Relaxed surfaces of YF2Cl (Cmcm)

Miller indices refer to the conventional cell with roughly a = 4.3 Å, b = 19.0 Å, c = 3.9 Å. A slab's termination, or an adsorbate's site, needn't be the most stable one. Unless it was free, the lattice is the bulk crystal's, which may come from another functional.

A (010) slab (4 Cl, 8 F and 4 Y atoms), relaxed in r2SCAN+rVV10:
16
Lattice="3.9842 0 0 0 4.2922 0 0 0 31.4076" pbc="T T F"
Cl 2.988 0 7.569
Y 0.996 0 9.399
F 0.996 2.146 9.63
F 2.988 0 10.449
F 0.996 0 11.752
F 2.988 2.146 12.57
Y 2.988 0 12.801
Cl 0.996 0 14.624
Cl 2.988 2.146 16.783
Y 0.996 2.146 18.607
F 0.996 0 18.838
F 2.988 2.146 19.656
F 0.996 2.146 20.958
F 2.988 0 21.777
Y 2.988 2.146 22.008
Cl 0.996 2.146 23.839

A (010) slab (6 Cl, 12 F and 6 Y atoms), relaxed in r2SCAN+rVV10 with the first 8 atoms held:
24
Lattice="3.9842 0 0 0 4.2922 0 0 0 40.5011" pbc="T T F"
Cl 2.988 2.146 16.743
Y 0.996 2.146 18.549
F 0.996 0 18.744
F 2.988 2.146 19.6
F 0.996 2.146 20.901
F 2.988 0 21.757
Y 2.988 2.146 21.952
Cl 0.996 2.146 23.758
Cl 2.988 0 7.569
Y 0.996 0 9.399
F 0.996 2.146 9.63
F 2.988 0 10.449
F 0.996 0 11.752
F 2.988 2.146 12.57
Y 2.988 0 12.801
Cl 0.996 0 14.624
Cl 2.988 0 25.877
Y 0.996 0 27.7
F 0.996 2.146 27.931
F 2.988 0 28.749
F 0.996 0 30.052
F 2.988 2.146 30.871
Y 2.988 0 31.102
Cl 0.996 0 32.932
